Relaxed structures from a DFT study of an adlayer of IrCp on Ir(111)

They can include metastable forms and reference structures, such as a clean host or a free molecule. Learned potentials proposed many of the starting structures, and made any amorphous part.

A slab (C10H10Ir152), relaxed in rev-vdW-DF2 with the first 100 atoms held:
172
Lattice="13.643 0 0 -6.8215 11.8152 0 0 0 32.5" pbc="T T F"
Ir 1.364 0.788 6
Ir 4.093 0.788 6
Ir 6.821 0.788 6
Ir 9.55 0.788 6
Ir 12.279 0.788 6
Ir 0 3.151 6
Ir 2.729 3.151 6
Ir 5.457 3.151 6
Ir 8.186 3.151 6
Ir 10.914 3.151 6
Ir -1.364 5.514 6
Ir 1.364 5.514 6
Ir 4.093 5.514 6
Ir 6.822 5.514 6
Ir 9.55 5.514 6
Ir -2.729 7.877 6
Ir 0 7.877 6
Ir 2.729 7.877 6
Ir 5.457 7.877 6
Ir 8.186 7.877 6
Ir -4.093 10.24 6
Ir -1.364 10.24 6
Ir 1.364 10.24 6
Ir 4.093 10.24 6
Ir 6.822 10.24 6
Ir 0 0 8.228
Ir 2.729 0 8.228
Ir 5.457 0 8.228
Ir 8.186 0 8.228
Ir 10.914 0 8.228
Ir -1.364 2.363 8.228
Ir 1.364 2.363 8.228
Ir 4.093 2.363 8.228
Ir 6.822 2.363 8.228
Ir 9.55 2.363 8.228
Ir -2.729 4.726 8.228
Ir 0 4.726 8.228
Ir 2.729 4.726 8.228
Ir 5.457 4.726 8.228
Ir 8.186 4.726 8.228
Ir -4.093 7.089 8.228
Ir -1.364 7.089 8.228
Ir 1.364 7.089 8.228
Ir 4.093 7.089 8.228
Ir 6.821 7.089 8.228
Ir -5.457 9.452 8.228
Ir -2.729 9.452 8.228
Ir 0 9.452 8.228
Ir 2.729 9.452 8.228
Ir 5.457 9.452 8.228
Ir 0 1.575 10.456
Ir 2.729 1.575 10.456
Ir 5.457 1.575 10.456
Ir 8.186 1.575 10.456
Ir 10.914 1.575 10.456
Ir -1.364 3.938 10.456
Ir 1.364 3.938 10.456
Ir 4.093 3.938 10.456
Ir 6.822 3.938 10.456
Ir 9.55 3.938 10.456
Ir -2.729 6.301 10.456
Ir 0 6.301 10.456
Ir 2.729 6.301 10.456
Ir 5.457 6.301 10.456
Ir 8.186 6.301 10.456
Ir -4.093 8.665 10.456
Ir -1.364 8.665 10.456
Ir 1.364 8.665 10.456
Ir 4.093 8.665 10.456
Ir 6.821 8.665 10.456
Ir -5.457 11.027 10.456
Ir -2.729 11.027 10.456
Ir 0 11.027 10.456
Ir 2.729 11.027 10.456
Ir 5.457 11.027 10.456
Ir 1.364 0.788 12.684
Ir 4.093 0.788 12.684
Ir 6.821 0.788 12.684
Ir 9.55 0.788 12.684
Ir 12.279 0.788 12.684
Ir 0 3.151 12.684
Ir 2.729 3.151 12.684
Ir 5.457 3.151 12.684
Ir 8.186 3.151 12.684
Ir 10.914 3.151 12.684
Ir -1.364 5.514 12.684
Ir 1.364 5.514 12.684
Ir 4.093 5.514 12.684
Ir 6.822 5.514 12.684
Ir 9.55 5.514 12.684
Ir -2.729 7.877 12.684
Ir 0 7.877 12.684
Ir 2.729 7.877 12.684
Ir 5.457 7.877 12.684
Ir 8.186 7.877 12.684
Ir -4.093 10.24 12.684
Ir -1.364 10.24 12.684
Ir 1.364 10.24 12.684
Ir 4.093 10.24 12.684
Ir 6.822 10.24 12.684
Ir 2.73 -0.001 14.9
Ir -1.364 2.364 14.901
Ir 1.366 2.362 14.898
Ir 4.095 2.361 14.897
Ir 6.83 2.37 14.911
Ir 9.543 2.369 14.91
Ir 0.001 4.725 14.903
Ir 2.728 4.728 14.902
Ir 5.468 4.726 14.91
Ir 8.188 4.725 14.905
Ir 10.905 4.729 14.911
Ir -1.365 7.088 14.9
Ir 1.374 7.095 14.909
Ir 4.09 7.095 14.911
Ir 6.825 7.078 14.909
Ir 9.549 7.079 14.909
Ir 2.732 9.45 14.904
Ir -5.455 9.451 14.901
Ir -2.727 9.452 14.903
Ir 0.014 9.453 14.91
Ir 5.448 9.455 14.913
Ir -1.361 11.811 14.901
Ir 1.37 11.808 14.911
Ir 4.092 11.805 14.911
Ir 6.82 11.813 14.9
Ir 0.013 1.576 17.088
Ir 2.723 1.571 17.084
Ir 5.445 1.571 17.093
Ir 8.18 1.551 17.086
Ir 10.92 1.578 17.092
Ir -1.358 3.94 17.086
Ir 1.363 3.928 17.089
Ir 4.087 3.931 17.09
Ir 6.741 3.892 17.136
Ir 9.63 3.9 17.136
Ir -2.707 6.315 17.083
Ir 0.002 6.294 17.095
Ir 2.721 6.27 17.088
Ir 5.435 6.308 17.081
Ir 8.192 6.39 17.133
Ir 1.287 8.619 17.129
Ir 4.162 8.627 17.14
Ir -4.087 8.67 17.092
Ir -1.367 8.672 17.092
Ir 6.824 8.669 17.088
Ir -5.451 11.037 17.09
Ir -2.735 11.029 17.088
Ir -0.028 11.035 17.085
Ir 5.488 11.046 17.084
Ir 2.732 11.11 17.138
Ir 8.185 4.728 19.058
Ir 2.722 9.45 19.064
H 7.965 2.432 20.895
C 8.066 3.514 20.925
H 10.298 3.829 20.886
H 5.927 4.217 20.869
C 9.298 4.253 20.917
C 6.986 4.46 20.908
C 8.98 5.653 20.924
C 7.549 5.78 20.914
H 9.693 6.472 20.893
H 6.995 6.715 20.877
H 3.685 7.36 20.901
H 1.022 7.858 20.858
C 3.219 8.342 20.93
C 1.809 8.606 20.905
C 3.906 9.604 20.941
H 4.983 9.749 20.924
C 1.619 10.029 20.919
H 0.664 10.546 20.876
C 2.917 10.644 20.923
H 3.12 11.712 20.893

A slab (C15H15Ir153), relaxed in rev-vdW-DF2 with the first 100 atoms held:
183
Lattice="13.643 0 0 -6.8215 11.8152 0 0 0 32.5" pbc="T T F"
Ir 1.364 0.788 6
Ir 4.093 0.788 6
Ir 6.821 0.788 6
Ir 9.55 0.788 6
Ir 12.279 0.788 6
Ir 0 3.151 6
Ir 2.729 3.151 6
Ir 5.457 3.151 6
Ir 8.186 3.151 6
Ir 10.914 3.151 6
Ir -1.364 5.514 6
Ir 1.364 5.514 6
Ir 4.093 5.514 6
Ir 6.822 5.514 6
Ir 9.55 5.514 6
Ir -2.729 7.877 6
Ir 0 7.877 6
Ir 2.729 7.877 6
Ir 5.457 7.877 6
Ir 8.186 7.877 6
Ir -4.093 10.24 6
Ir -1.364 10.24 6
Ir 1.364 10.24 6
Ir 4.093 10.24 6
Ir 6.822 10.24 6
Ir 0 0 8.228
Ir 2.729 0 8.228
Ir 5.457 0 8.228
Ir 8.186 0 8.228
Ir 10.914 0 8.228
Ir -1.364 2.363 8.228
Ir 1.364 2.363 8.228
Ir 4.093 2.363 8.228
Ir 6.822 2.363 8.228
Ir 9.55 2.363 8.228
Ir -2.729 4.726 8.228
Ir 0 4.726 8.228
Ir 2.729 4.726 8.228
Ir 5.457 4.726 8.228
Ir 8.186 4.726 8.228
Ir -4.093 7.089 8.228
Ir -1.364 7.089 8.228
Ir 1.364 7.089 8.228
Ir 4.093 7.089 8.228
Ir 6.821 7.089 8.228
Ir -5.457 9.452 8.228
Ir -2.729 9.452 8.228
Ir 0 9.452 8.228
Ir 2.729 9.452 8.228
Ir 5.457 9.452 8.228
Ir 0 1.575 10.456
Ir 2.729 1.575 10.456
Ir 5.457 1.575 10.456
Ir 8.186 1.575 10.456
Ir 10.914 1.575 10.456
Ir -1.364 3.938 10.456
Ir 1.364 3.938 10.456
Ir 4.093 3.938 10.456
Ir 6.822 3.938 10.456
Ir 9.55 3.938 10.456
Ir -2.729 6.301 10.456
Ir 0 6.301 10.456
Ir 2.729 6.301 10.456
Ir 5.457 6.301 10.456
Ir 8.186 6.301 10.456
Ir -4.093 8.665 10.456
Ir -1.364 8.665 10.456
Ir 1.364 8.665 10.456
Ir 4.093 8.665 10.456
Ir 6.821 8.665 10.456
Ir -5.457 11.027 10.456
Ir -2.729 11.027 10.456
Ir 0 11.027 10.456
Ir 2.729 11.027 10.456
Ir 5.457 11.027 10.456
Ir 1.364 0.788 12.684
Ir 4.093 0.788 12.684
Ir 6.821 0.788 12.684
Ir 9.55 0.788 12.684
Ir 12.279 0.788 12.684
Ir 0 3.151 12.684
Ir 2.729 3.151 12.684
Ir 5.457 3.151 12.684
Ir 8.186 3.151 12.684
Ir 10.914 3.151 12.684
Ir -1.364 5.514 12.684
Ir 1.364 5.514 12.684
Ir 4.093 5.514 12.684
Ir 6.822 5.514 12.684
Ir 9.55 5.514 12.684
Ir -2.729 7.877 12.684
Ir 0 7.877 12.684
Ir 2.729 7.877 12.684
Ir 5.457 7.877 12.684
Ir 8.186 7.877 12.684
Ir -4.093 10.24 12.684
Ir -1.364 10.24 12.684
Ir 1.364 10.24 12.684
Ir 4.093 10.24 12.684
Ir 6.822 10.24 12.684
Ir 2.736 0.007 14.911
Ir 5.45 0.005 14.909
Ir 8.196 0.004 14.909
Ir 10.916 -0.001 14.901
Ir 13.633 0.003 14.906
Ir 1.373 2.362 14.909
Ir 4.095 2.362 14.901
Ir 6.815 2.364 14.909
Ir 9.553 2.353 14.91
Ir 12.275 2.356 14.91
Ir -2.719 4.732 14.906
Ir -0.004 4.733 14.908
Ir 2.732 4.715 14.905
Ir 5.456 4.715 14.907
Ir 8.185 4.726 14.9
Ir -4.082 7.092 14.906
Ir -1.362 7.088 14.902
Ir 1.354 7.092 14.911
Ir 4.094 7.091 14.9
Ir 6.822 7.089 14.904
Ir -2.726 9.445 14.907
Ir -0.001 9.442 14.91
Ir -5.456 9.45 14.899
Ir 2.733 9.458 14.909
Ir 5.449 9.459 14.908
Ir 2.666 1.535 17.14
Ir 5.521 1.542 17.138
Ir 0.021 1.586 17.085
Ir 8.168 1.592 17.081
Ir 10.912 1.651 17.137
Ir -1.366 3.919 17.088
Ir 9.55 3.937 17.094
Ir 1.347 3.95 17.082
Ir 4.099 4.019 17.128
Ir 6.838 3.957 17.085
Ir -2.801 6.265 17.13
Ir 0.069 6.264 17.139
Ir 2.729 6.298 17.089
Ir 5.464 6.3 17.094
Ir 8.188 6.308 17.09
Ir 4.097 8.64 17.087
Ir -4.114 8.669 17.083
Ir -1.368 8.738 17.137
Ir 1.389 8.672 17.087
Ir 6.816 8.662 17.088
Ir -5.463 11.026 17.092
Ir -2.733 10.998 17.083
Ir 0.001 11.031 17.093
Ir 2.668 10.988 17.138
Ir 5.525 10.983 17.132
Ir 4.094 2.366 19.076
Ir -1.359 7.083 19.075
Ir 4.105 11.812 19.076
C 12.161 0.13 20.922
H 3.268 0.234 20.927
H 13.242 0.233 20.874
C 9.889 0.629 20.947
H 5.886 0.944 20.91
C 3.656 1.249 20.949
H 8.953 1.181 20.92
C 11.207 1.201 20.916
C 5.041 1.628 20.936
H 11.437 2.263 20.868
H 1.786 2.508 20.897
C 2.871 2.453 20.934
C 5.115 3.062 20.934
C 3.772 3.569 20.914
H 6.024 3.657 20.893
H 3.491 4.618 20.862
H -0.513 4.943 20.911
H -3.148 5.598 20.87
C -0.923 5.949 20.941
C -2.316 6.295 20.917
C -0.164 7.17 20.943
H 0.92 7.246 20.92
C -2.423 7.727 20.929
H -3.347 8.299 20.885
C -1.091 8.266 20.927
H -0.831 9.321 20.893
H 5.049 9.71 20.903
H 2.399 10.292 20.919
C 4.613 10.705 20.937
C 3.211 11.015 20.942

A slab (C15H15Ir153), relaxed in rev-vdW-DF2 with the first 100 atoms held:
183
Lattice="13.643 0 0 -6.8215 11.8152 0 0 0 32.5" pbc="T T F"
Ir 1.364 0.788 6
Ir 4.093 0.788 6
Ir 6.821 0.788 6
Ir 9.55 0.788 6
Ir 12.279 0.788 6
Ir 0 3.151 6
Ir 2.729 3.151 6
Ir 5.457 3.151 6
Ir 8.186 3.151 6
Ir 10.914 3.151 6
Ir -1.364 5.514 6
Ir 1.364 5.514 6
Ir 4.093 5.514 6
Ir 6.822 5.514 6
Ir 9.55 5.514 6
Ir -2.729 7.877 6
Ir 0 7.877 6
Ir 2.729 7.877 6
Ir 5.457 7.877 6
Ir 8.186 7.877 6
Ir -4.093 10.24 6
Ir -1.364 10.24 6
Ir 1.364 10.24 6
Ir 4.093 10.24 6
Ir 6.822 10.24 6
Ir 0 0 8.228
Ir 2.729 0 8.228
Ir 5.457 0 8.228
Ir 8.186 0 8.228
Ir 10.914 0 8.228
Ir -1.364 2.363 8.228
Ir 1.364 2.363 8.228
Ir 4.093 2.363 8.228
Ir 6.822 2.363 8.228
Ir 9.55 2.363 8.228
Ir -2.729 4.726 8.228
Ir 0 4.726 8.228
Ir 2.729 4.726 8.228
Ir 5.457 4.726 8.228
Ir 8.186 4.726 8.228
Ir -4.093 7.089 8.228
Ir -1.364 7.089 8.228
Ir 1.364 7.089 8.228
Ir 4.093 7.089 8.228
Ir 6.821 7.089 8.228
Ir -5.457 9.452 8.228
Ir -2.729 9.452 8.228
Ir 0 9.452 8.228
Ir 2.729 9.452 8.228
Ir 5.457 9.452 8.228
Ir 0 1.575 10.456
Ir 2.729 1.575 10.456
Ir 5.457 1.575 10.456
Ir 8.186 1.575 10.456
Ir 10.914 1.575 10.456
Ir -1.364 3.938 10.456
Ir 1.364 3.938 10.456
Ir 4.093 3.938 10.456
Ir 6.822 3.938 10.456
Ir 9.55 3.938 10.456
Ir -2.729 6.301 10.456
Ir 0 6.301 10.456
Ir 2.729 6.301 10.456
Ir 5.457 6.301 10.456
Ir 8.186 6.301 10.456
Ir -4.093 8.665 10.456
Ir -1.364 8.665 10.456
Ir 1.364 8.665 10.456
Ir 4.093 8.665 10.456
Ir 6.821 8.665 10.456
Ir -5.457 11.027 10.456
Ir -2.729 11.027 10.456
Ir 0 11.027 10.456
Ir 2.729 11.027 10.456
Ir 5.457 11.027 10.456
Ir 1.364 0.788 12.684
Ir 4.093 0.788 12.684
Ir 6.821 0.788 12.684
Ir 9.55 0.788 12.684
Ir 12.279 0.788 12.684
Ir 0 3.151 12.684
Ir 2.729 3.151 12.684
Ir 5.457 3.151 12.684
Ir 8.186 3.151 12.684
Ir 10.914 3.151 12.684
Ir -1.364 5.514 12.684
Ir 1.364 5.514 12.684
Ir 4.093 5.514 12.684
Ir 6.822 5.514 12.684
Ir 9.55 5.514 12.684
Ir -2.729 7.877 12.684
Ir 0 7.877 12.684
Ir 2.729 7.877 12.684
Ir 5.457 7.877 12.684
Ir 8.186 7.877 12.684
Ir -4.093 10.24 12.684
Ir -1.364 10.24 12.684
Ir 1.364 10.24 12.684
Ir 4.093 10.24 12.684
Ir 6.822 10.24 12.684
Ir 2.729 0 14.903
Ir 5.458 0 14.9
Ir 8.196 0.002 14.91
Ir 10.916 -0.001 14.901
Ir 13.633 0.004 14.908
Ir 1.364 2.361 14.9
Ir 4.102 2.37 14.906
Ir 6.817 2.369 14.908
Ir 9.551 2.353 14.909
Ir 12.276 2.356 14.909
Ir -2.72 4.732 14.91
Ir -0.007 4.734 14.911
Ir 2.741 4.729 14.906
Ir 5.46 4.725 14.902
Ir 8.177 4.73 14.91
Ir -4.085 7.09 14.907
Ir -1.362 7.088 14.902
Ir 1.356 7.089 14.909
Ir 4.098 7.083 14.909
Ir 6.82 7.079 14.91
Ir -2.725 9.441 14.905
Ir -0.001 9.44 14.908
Ir -5.455 9.452 14.899
Ir 2.733 9.46 14.911
Ir 5.45 9.459 14.906
Ir 0.023 1.584 17.087
Ir 2.734 1.57 17.094
Ir 5.45 1.551 17.085
Ir 8.162 1.584 17.08
Ir 10.916 1.648 17.136
Ir -1.359 3.914 17.087
Ir 1.367 3.939 17.089
Ir 4.028 3.892 17.13
Ir 6.881 3.899 17.139
Ir 9.548 3.936 17.092
Ir -2.793 6.269 17.14
Ir 0.069 6.259 17.139
Ir 2.711 6.311 17.083
Ir 8.21 6.32 17.083
Ir 5.462 6.378 17.139
Ir 4.095 8.641 17.085
Ir -4.108 8.681 17.082
Ir -1.371 8.745 17.129
Ir 1.38 8.676 17.089
Ir 6.82 8.669 17.092
Ir -5.457 11.034 17.087
Ir -2.733 11.022 17.09
Ir 0.002 11.028 17.095
Ir 2.665 10.994 17.14
Ir 5.531 10.989 17.131
Ir 5.454 4.726 19.077
Ir -1.354 7.087 19.076
Ir 4.107 11.81 19.077
H -1.767 9.392 20.846
H 8.637 0.116 20.918
C 9.723 0.06 20.945
C 11.97 0.661 20.934
C 10.628 1.173 20.932
H 12.882 1.251 20.893
H 10.345 2.222 20.897
H 6.571 2.722 20.916
H 3.879 3.038 20.891
C 6.039 3.67 20.943
C 4.614 3.838 20.928
H -2.333 5.041 20.949
C 6.641 4.975 20.945
C 4.33 5.247 20.933
H 7.706 5.189 20.916
H 0.331 5.537 20.909
H 3.343 5.7 20.889
C 5.584 5.947 20.923
C -0.456 6.287 20.935
H 5.711 7.026 20.881
C -2.555 7.286 20.943
H -3.632 7.429 20.914
C -0.268 7.711 20.921
H 0.685 8.232 20.869
C -1.567 8.325 20.905
H 3.296 9.654 20.91
H 5.915 10.361 20.875
C 3.684 10.669 20.941
C 5.07 11.043 20.92
C -1.867 6.023 20.958

A slab (C15H15Ir153), relaxed in rev-vdW-DF2 with the first 100 atoms held:
183
Lattice="13.643 0 0 -6.8215 11.8152 0 0 0 32.5" pbc="T T F"
Ir 1.364 0.788 6
Ir 4.093 0.788 6
Ir 6.821 0.788 6
Ir 9.55 0.788 6
Ir 12.279 0.788 6
Ir 0 3.151 6
Ir 2.729 3.151 6
Ir 5.457 3.151 6
Ir 8.186 3.151 6
Ir 10.914 3.151 6
Ir -1.364 5.514 6
Ir 1.364 5.514 6
Ir 4.093 5.514 6
Ir 6.822 5.514 6
Ir 9.55 5.514 6
Ir -2.729 7.877 6
Ir 0 7.877 6
Ir 2.729 7.877 6
Ir 5.457 7.877 6
Ir 8.186 7.877 6
Ir -4.093 10.24 6
Ir -1.364 10.24 6
Ir 1.364 10.24 6
Ir 4.093 10.24 6
Ir 6.822 10.24 6
Ir 0 0 8.228
Ir 2.729 0 8.228
Ir 5.457 0 8.228
Ir 8.186 0 8.228
Ir 10.914 0 8.228
Ir -1.364 2.363 8.228
Ir 1.364 2.363 8.228
Ir 4.093 2.363 8.228
Ir 6.822 2.363 8.228
Ir 9.55 2.363 8.228
Ir -2.729 4.726 8.228
Ir 0 4.726 8.228
Ir 2.729 4.726 8.228
Ir 5.457 4.726 8.228
Ir 8.186 4.726 8.228
Ir -4.093 7.089 8.228
Ir -1.364 7.089 8.228
Ir 1.364 7.089 8.228
Ir 4.093 7.089 8.228
Ir 6.821 7.089 8.228
Ir -5.457 9.452 8.228
Ir -2.729 9.452 8.228
Ir 0 9.452 8.228
Ir 2.729 9.452 8.228
Ir 5.457 9.452 8.228
Ir 0 1.575 10.456
Ir 2.729 1.575 10.456
Ir 5.457 1.575 10.456
Ir 8.186 1.575 10.456
Ir 10.914 1.575 10.456
Ir -1.364 3.938 10.456
Ir 1.364 3.938 10.456
Ir 4.093 3.938 10.456
Ir 6.822 3.938 10.456
Ir 9.55 3.938 10.456
Ir -2.729 6.301 10.456
Ir 0 6.301 10.456
Ir 2.729 6.301 10.456
Ir 5.457 6.301 10.456
Ir 8.186 6.301 10.456
Ir -4.093 8.665 10.456
Ir -1.364 8.665 10.456
Ir 1.364 8.665 10.456
Ir 4.093 8.665 10.456
Ir 6.821 8.665 10.456
Ir -5.457 11.027 10.456
Ir -2.729 11.027 10.456
Ir 0 11.027 10.456
Ir 2.729 11.027 10.456
Ir 5.457 11.027 10.456
Ir 1.364 0.788 12.684
Ir 4.093 0.788 12.684
Ir 6.821 0.788 12.684
Ir 9.55 0.788 12.684
Ir 12.279 0.788 12.684
Ir 0 3.151 12.684
Ir 2.729 3.151 12.684
Ir 5.457 3.151 12.684
Ir 8.186 3.151 12.684
Ir 10.914 3.151 12.684
Ir -1.364 5.514 12.684
Ir 1.364 5.514 12.684
Ir 4.093 5.514 12.684
Ir 6.822 5.514 12.684
Ir 9.55 5.514 12.684
Ir -2.729 7.877 12.684
Ir 0 7.877 12.684
Ir 2.729 7.877 12.684
Ir 5.457 7.877 12.684
Ir 8.186 7.877 12.684
Ir -4.093 10.24 12.684
Ir -1.364 10.24 12.684
Ir 1.364 10.24 12.684
Ir 4.093 10.24 12.684
Ir 6.822 10.24 12.684
Ir 5.45 0.001 14.909
Ir -1.368 2.37 14.909
Ir 1.368 2.352 14.905
Ir 4.093 2.352 14.906
Ir 6.822 2.363 14.9
Ir 9.56 2.37 14.908
Ir -2.726 4.725 14.902
Ir -0.01 4.729 14.911
Ir 2.73 4.728 14.9
Ir 5.458 4.726 14.903
Ir 8.197 4.728 14.906
Ir -4.09 7.083 14.906
Ir -1.365 7.079 14.91
Ir 1.369 7.095 14.909
Ir 4.085 7.096 14.908
Ir 6.823 7.087 14.899
Ir -5.449 9.459 14.91
Ir -2.736 9.458 14.91
Ir 0.009 9.456 14.909
Ir 2.73 9.451 14.901
Ir 5.448 9.455 14.906
Ir -6.813 11.814 14.909
Ir -4.091 11.814 14.902
Ir 1.367 11.806 14.91
Ir 4.089 11.808 14.911
Ir -0.017 1.586 17.082
Ir 5.474 1.594 17.085
Ir 8.186 1.575 17.095
Ir 10.913 1.556 17.089
Ir 2.735 1.656 17.128
Ir -1.293 3.899 17.137
Ir 1.365 3.936 17.089
Ir 4.101 3.937 17.094
Ir 6.825 3.945 17.09
Ir 9.479 3.905 17.132
Ir 0.024 6.309 17.087
Ir 2.733 6.278 17.086
Ir 5.451 6.298 17.087
Ir 8.164 6.307 17.082
Ir -2.734 6.375 17.137
Ir -4.097 8.635 17.084
Ir 1.303 8.626 17.136
Ir 4.162 8.619 17.131
Ir -1.363 8.668 17.092
Ir 6.816 8.664 17.093
Ir -5.52 10.986 17.14
Ir -2.666 10.995 17.14
Ir -0.019 11.044 17.08
Ir 5.478 11.038 17.087
Ir 2.726 11.101 17.14
Ir 2.726 0.003 19.077
Ir -2.718 4.721 19.075
Ir 2.735 9.444 19.076
H 2.49 2.333 20.849
C 1.517 0.302 20.928
H 0.456 0.535 20.88
C 3.833 0.529 20.942
H 4.828 0.966 20.908
C 2.593 1.252 20.908
H 10.289 2.502 20.903
H -0.803 3.435 20.884
C 10.589 3.547 20.937
C -1.705 4.041 20.923
H 8.619 4.642 20.898
C 9.705 4.68 20.933
C -1.753 5.476 20.937
C -3.136 5.869 20.93
H -0.897 6.146 20.901
H -3.509 6.889 20.894
H 2.1 7.218 20.899
H 4.649 8.136 20.875
C 2.402 8.262 20.936
C 3.752 8.749 20.919
H 0.438 9.368 20.909
C 1.524 9.4 20.939
H -5.281 9.863 20.924
H -2.579 10.127 20.933
C 3.713 10.184 20.938
C 2.333 10.586 20.936
C -4.73 10.8 20.946
H 4.573 10.849 20.903
C -3.301 10.941 20.949
H 1.963 11.607 20.905

A slab (C15H15Ir153), relaxed in rev-vdW-DF2 with the first 100 atoms held:
183
Lattice="13.643 0 0 -6.8215 11.8152 0 0 0 32.5" pbc="T T F"
Ir 1.364 0.788 6
Ir 4.093 0.788 6
Ir 6.821 0.788 6
Ir 9.55 0.788 6
Ir 12.279 0.788 6
Ir 0 3.151 6
Ir 2.729 3.151 6
Ir 5.457 3.151 6
Ir 8.186 3.151 6
Ir 10.914 3.151 6
Ir -1.364 5.514 6
Ir 1.364 5.514 6
Ir 4.093 5.514 6
Ir 6.822 5.514 6
Ir 9.55 5.514 6
Ir -2.729 7.877 6
Ir 0 7.877 6
Ir 2.729 7.877 6
Ir 5.457 7.877 6
Ir 8.186 7.877 6
Ir -4.093 10.24 6
Ir -1.364 10.24 6
Ir 1.364 10.24 6
Ir 4.093 10.24 6
Ir 6.822 10.24 6
Ir 0 0 8.228
Ir 2.729 0 8.228
Ir 5.457 0 8.228
Ir 8.186 0 8.228
Ir 10.914 0 8.228
Ir -1.364 2.363 8.228
Ir 1.364 2.363 8.228
Ir 4.093 2.363 8.228
Ir 6.822 2.363 8.228
Ir 9.55 2.363 8.228
Ir -2.729 4.726 8.228
Ir 0 4.726 8.228
Ir 2.729 4.726 8.228
Ir 5.457 4.726 8.228
Ir 8.186 4.726 8.228
Ir -4.093 7.089 8.228
Ir -1.364 7.089 8.228
Ir 1.364 7.089 8.228
Ir 4.093 7.089 8.228
Ir 6.821 7.089 8.228
Ir -5.457 9.452 8.228
Ir -2.729 9.452 8.228
Ir 0 9.452 8.228
Ir 2.729 9.452 8.228
Ir 5.457 9.452 8.228
Ir 0 1.575 10.456
Ir 2.729 1.575 10.456
Ir 5.457 1.575 10.456
Ir 8.186 1.575 10.456
Ir 10.914 1.575 10.456
Ir -1.364 3.938 10.456
Ir 1.364 3.938 10.456
Ir 4.093 3.938 10.456
Ir 6.822 3.938 10.456
Ir 9.55 3.938 10.456
Ir -2.729 6.301 10.456
Ir 0 6.301 10.456
Ir 2.729 6.301 10.456
Ir 5.457 6.301 10.456
Ir 8.186 6.301 10.456
Ir -4.093 8.665 10.456
Ir -1.364 8.665 10.456
Ir 1.364 8.665 10.456
Ir 4.093 8.665 10.456
Ir 6.821 8.665 10.456
Ir -5.457 11.027 10.456
Ir -2.729 11.027 10.456
Ir 0 11.027 10.456
Ir 2.729 11.027 10.456
Ir 5.457 11.027 10.456
Ir 1.364 0.788 12.684
Ir 4.093 0.788 12.684
Ir 6.821 0.788 12.684
Ir 9.55 0.788 12.684
Ir 12.279 0.788 12.684
Ir 0 3.151 12.684
Ir 2.729 3.151 12.684
Ir 5.457 3.151 12.684
Ir 8.186 3.151 12.684
Ir 10.914 3.151 12.684
Ir -1.364 5.514 12.684
Ir 1.364 5.514 12.684
Ir 4.093 5.514 12.684
Ir 6.822 5.514 12.684
Ir 9.55 5.514 12.684
Ir -2.729 7.877 12.684
Ir 0 7.877 12.684
Ir 2.729 7.877 12.684
Ir 5.457 7.877 12.684
Ir 8.186 7.877 12.684
Ir -4.093 10.24 12.684
Ir -1.364 10.24 12.684
Ir 1.364 10.24 12.684
Ir 4.093 10.24 12.684
Ir 6.822 10.24 12.684
Ir 2.729 0 14.903
Ir 5.457 0 14.9
Ir 8.195 0.002 14.91
Ir 10.916 -0.001 14.901
Ir 13.633 0.004 14.908
Ir 1.364 2.361 14.9
Ir 4.102 2.369 14.906
Ir 6.817 2.368 14.908
Ir 9.551 2.353 14.909
Ir 12.276 2.357 14.909
Ir -2.72 4.732 14.91
Ir -0.007 4.733 14.911
Ir 2.741 4.729 14.906
Ir 5.46 4.725 14.902
Ir 8.177 4.73 14.91
Ir -4.086 7.09 14.906
Ir -1.362 7.088 14.902
Ir 1.356 7.089 14.909
Ir 4.098 7.083 14.909
Ir 6.819 7.079 14.91
Ir -2.725 9.441 14.906
Ir -0.001 9.44 14.907
Ir -5.455 9.452 14.899
Ir 2.733 9.459 14.911
Ir 5.45 9.459 14.906
Ir 0.023 1.583 17.086
Ir 2.734 1.57 17.094
Ir 5.45 1.551 17.085
Ir 8.162 1.584 17.08
Ir 10.917 1.647 17.137
Ir -1.359 3.914 17.087
Ir 1.367 3.939 17.089
Ir 4.028 3.892 17.13
Ir 6.881 3.9 17.139
Ir 9.548 3.936 17.092
Ir -2.794 6.269 17.137
Ir 0.07 6.259 17.138
Ir 2.711 6.311 17.083
Ir 8.209 6.32 17.083
Ir 5.462 6.377 17.139
Ir 4.095 8.642 17.086
Ir -4.108 8.681 17.082
Ir -1.371 8.744 17.131
Ir 1.38 8.675 17.089
Ir 6.82 8.67 17.092
Ir -5.458 11.034 17.087
Ir -2.733 11.021 17.09
Ir 0.001 11.028 17.094
Ir 2.663 10.993 17.139
Ir 5.531 10.991 17.132
Ir 5.458 4.728 19.077
Ir -1.356 7.086 19.075
Ir 4.1 11.809 19.076
C 11.836 0.806 20.941
C 10.429 1.101 20.937
H 12.644 1.532 20.908
H 9.985 2.093 20.905
H 6.215 2.557 20.917
H 3.615 3.317 20.875
C 5.849 3.58 20.946
C 4.472 3.984 20.92
H -1.757 4.816 20.909
C 6.658 4.768 20.946
H 7.744 4.8 20.922
C 4.426 5.42 20.931
C -1.571 5.886 20.941
C 5.779 5.903 20.929
H 0.676 6.007 20.893
H 3.528 6.032 20.886
C -0.282 6.52 20.927
H -3.644 6.772 20.893
C -2.568 6.921 20.93
H 6.084 6.946 20.892
C -0.48 7.942 20.937
C -1.896 8.189 20.929
H 0.3 8.698 20.902
H -2.373 9.165 20.89
H 3.628 9.542 20.898
C 3.853 10.605 20.936
H 6.105 10.653 20.88
C 5.162 11.193 20.922
H 1.81 11.56 20.899
C 2.891 11.673 20.933
